Relaxed structures from a DFT study of gaseous SiMe3(NMe2); name: (dimethylamino)trimethylsilane (DMATMS)

They can include metastable forms and fragments. An ion may have rearranged or come apart. Learned potentials proposed many of the starting structures.

The cation of SiMe3(NMe2) (5 C, 15 H, 1 N and 1 Si atoms, charge +1, doublet), relaxed in ωB97X-D3(BJ):
22
pbc="F F F"
Si 0.703 0.323 -0.177
C 1.689 -0.989 -1.024
H 2.643 -0.539 -1.347
H 1.941 -1.83 -0.359
H 1.196 -1.379 -1.927
C 1.392 0.852 1.457
H 2.377 1.314 1.278
H 1.547 -0.002 2.134
H 0.767 1.601 1.966
C 0.191 1.714 -1.288
H -0.324 1.351 -2.191
H -0.451 2.452 -0.784
H 1.101 2.242 -1.618
C -1.276 -1.813 -0.133
N -0.927 -0.473 0.269
C -1.922 0.279 0.991
H -0.425 -2.489 0.036
H -1.469 -1.806 -1.223
H -2.173 -2.171 0.389
H -2.113 -0.219 1.96
H -2.872 0.271 0.427
H -1.592 1.31 1.164
